Relaxed structures: GaAs0.9375P0.0625/In0.4375Al0.5625As0.0625P0.9375 on GaAs(001)

Each layer is strained to the substrate's lattice, and an alloy is one quasirandom cell.

A superlattice of the two layers (Al12As25Ga24In12P23), relaxed in r2SCAN:
96
Lattice="7.9917 0 0 0 7.9917 0 0 0 33.8372" pbc="T T T"
Ga 7.981 0.024 0.743
Ga 4.014 4.008 0.749
Ga 4.014 7.977 0.702
Ga 7.98 3.964 0.787
As 2.008 4.004 2.148
As 2.009 7.982 2.118
As 5.988 0.007 2.151
As 5.988 3.987 2.182
Ga 2.006 1.992 3.533
Ga 1.999 5.999 3.545
Ga 5.988 1.991 3.574
Ga 5.995 5.999 3.553
As 0.01 1.994 4.961
As 3.987 1.994 4.959
As 0.003 5.997 4.951
As 3.994 5.996 4.95
Ga 0.003 4.005 6.364
Ga 3.993 3.997 6.353
Ga 0.003 7.983 6.365
Ga 3.993 7.99 6.353
As 2.006 4.006 7.769
As 5.986 4.005 7.765
As 2.006 7.983 7.762
As 5.986 7.984 7.758
Ga 2.001 1.993 9.151
Ga 5.99 1.993 9.151
Ga 2.044 6.001 9.186
Ga 5.948 6.001 9.186
As 0 1.988 10.546
As 0.002 6.007 10.545
P 3.994 6.006 10.549
As 3.995 1.988 10.551
Ga 0.002 4 11.921
Ga 3.992 4.043 11.885
Ga 3.992 7.947 11.935
Ga 0.001 -0.001 11.968
As 2.003 4.001 13.304
As 5.986 4.008 13.288
As 2.002 0 13.373
As 5.987 7.985 13.36
Ga 5.988 2.032 14.716
Ga 1.992 5.967 14.742
Ga 5.995 5.965 14.735
Ga 2 2.032 14.752
As 4.013 2.093 16.131
As 7.969 2.097 16.145
As 3.997 5.906 16.122
As 7.986 5.901 16.138
In 4.014 0.001 17.644
Al 4.006 4.005 17.624
Al 7.97 4.01 17.662
In 7.965 7.986 17.666
P 2.015 3.987 18.911
P 5.962 4.082 18.994
P 2.004 0.022 19.127
P 5.977 7.917 19.211
In 2.065 5.943 20.523
Al 5.925 5.949 20.483
In 2.027 2.064 20.569
In 5.968 2.059 20.563
As 7.876 5.871 21.911
P 4.118 5.978 22.018
P 4 2.003 22.149
P 0.001 2.106 22.051
Al 4.031 4.023 23.381
Al 7.962 3.99 23.42
Al 4.034 7.954 23.398
In 7.96 7.981 23.415
P 2.008 4.105 24.635
P 5.986 3.99 24.748
P 2.106 7.886 24.772
P 5.889 0 24.884
In 2.022 2.048 26.123
Al 5.973 2.043 26.124
Al 2.017 5.944 26.108
Al 5.977 5.944 26.113
P 3.998 5.87 27.431
P 7.99 5.891 27.392
P 4.113 2.11 27.547
P 7.88 2.093 27.509
Al 4.027 4.023 28.904
Al 7.956 4.03 28.869
In 4.034 7.956 28.872
In 7.949 7.95 28.876
P 1.991 3.993 30.133
P 1.999 0.011 30.318
P 5.995 4.112 30.263
P 5.987 7.886 30.45
In 2.033 5.948 31.739
In 5.996 2.048 31.769
In 1.997 2.052 31.765
Al 5.953 5.953 31.768
P 4.085 5.966 33.224
As 7.903 5.967 33.227
P 0.001 2.017 33.303
P 3.996 2.02 33.297
